Relaxed structures: WSeTe on BiI3

In the stack, the two sheets are strained by up to about 3% to share a cell.

The stack (Bi8I24Se19Te19W19), relaxed in r2SCAN+rVV10:
89
Lattice="15.0236 0 0 -7.5118 13.0108 0 0 0 24.9617" pbc="T T F"
I 4.982 0.003 6.986
I 1.264 2.192 6.985
I 8.776 2.192 6.987
I 5.022 4.314 6.986
I 12.531 4.312 6.987
I 1.225 6.505 6.987
I 8.737 6.504 6.987
I -2.491 8.698 6.987
I 5.024 8.696 6.986
I -6.245 10.821 6.986
I 1.265 10.819 6.986
I 4.981 13.009 6.985
Bi 3.756 2.164 8.806
Bi 11.271 2.169 8.804
Bi 0.004 4.337 8.808
Bi 7.51 4.335 8.799
Bi 0.002 8.675 8.81
Bi 7.507 8.677 8.802
Bi -3.756 10.84 8.807
Bi 3.753 10.846 8.808
I 2.526 0 10.639
I -1.26 2.183 10.633
I 6.238 2.186 10.631
I 2.485 4.317 10.64
I 10.006 4.308 10.625
I -1.222 6.506 10.64
I 6.281 6.513 10.62
I -5.012 8.703 10.63
I 2.489 8.697 10.643
I -1.259 10.821 10.639
I 6.247 10.83 10.632
I 2.528 13.003 10.637
Te 4.268 0.628 14.495
Te 10.194 1.319 14.501
Te 1.1 1.996 14.492
Te 7.038 2.685 14.508
Te 12.957 3.373 14.501
Te 3.875 4.05 14.5
Te 9.796 4.74 14.517
Te 0.706 5.42 14.493
Te 6.639 6.1 14.515
Te -2.464 6.79 14.502
Te 3.477 7.47 14.496
Te 9.398 8.153 14.511
Te 0.308 8.843 14.489
Te 6.241 9.521 14.502
Te -2.859 10.212 14.495
Te 3.08 10.898 14.49
Te -6.019 11.58 14.496
Te -0.084 12.271 14.492
Te 5.845 12.953 14.493
W 0.309 0.17 16.344
W 6.241 0.855 16.346
W 12.172 1.54 16.345
W 3.077 2.224 16.343
W -0.084 3.594 16.343
W 2.682 5.647 16.345
W -0.48 7.018 16.343
W -3.645 8.388 16.349
W 2.287 9.072 16.34
W -0.876 10.442 16.338
W 5.054 11.126 16.342
W -4.04 11.812 16.343
W 1.894 12.496 16.342
W 9.009 2.909 16.356
W 5.845 4.276 16.355
W 11.777 4.966 16.355
W 8.611 6.333 16.361
W 5.448 7.701 16.352
W 8.216 9.757 16.35
Se 4.263 0.626 17.95
Se 1.101 1.996 17.949
Se 0.706 5.42 17.949
Se 0.31 8.846 17.946
Se -2.852 10.215 17.949
Se 3.078 10.897 17.947
Se -6.015 11.585 17.95
Se -0.084 12.266 17.947
Se 5.845 12.952 17.949
Se 10.196 1.308 17.953
Se 7.03 2.678 17.956
Se 12.964 3.365 17.952
Se 3.865 4.05 17.953
Se 9.8 4.735 17.961
Se 6.633 6.105 17.96
Se -2.454 6.792 17.954
Se 3.469 7.474 17.95
Se 9.403 8.162 17.959
Se 6.238 9.53 17.953
